Relaxed structures: Pm-3m K3AuO(110) on Fm-3m CaF2(110)

1 cell of K3AuO(110) on 2 of CaF2(110), with [001] along [001]; the film is strained by +4.7% and +4.7% in the plane and −3.1% along its normal. The learned potential PET-MAD placed the film on the substrate, for up to three pairs of terminations. DFT then relaxed up to 6 Å on each side of the interface, with the rest of the substrate held and the rest of the film rigid, and the same atoms of each slab alone.

The strained slab of Pm-3m K3AuO(110) alone (6 Au, 18 K and 6 O atoms), relaxed in r2SCAN+rVV10:
30
Lattice="0 5.4269 0 -7.6747 0 0 0 0 33.6" pbc="T T F"
K -2.392 5.394 6.576
K -4.666 2.679 8.024
O -4.335 5.392 7.997
Au -0.964 2.68 8.071
K -6.597 5.393 9.363
K -2.734 5.388 9.983
O -0.547 5.388 11.443
Au -4.456 2.675 11.533
K -0.512 2.674 11.493
K -6.299 5.385 13.245
K -2.462 5.385 13.245
K -4.38 2.671 15.021
Au -0.543 2.671 15.021
O -4.38 5.385 15.021
K -6.299 5.385 16.797
K -2.462 5.385 16.797
Au -4.38 2.671 18.574
K -0.543 2.671 18.574
O -0.543 5.385 18.574
K -6.299 5.385 20.35
K -2.462 5.385 20.35
K -4.38 2.671 22.127
Au -0.543 2.671 22.127
O -4.38 5.385 22.127
K -6.498 5.383 23.657
K -2.684 5.388 24.172
Au -4.712 2.68 25.572
K -0.831 2.677 25.625
O -0.486 5.386 25.62
K -6.206 5.384 27.051
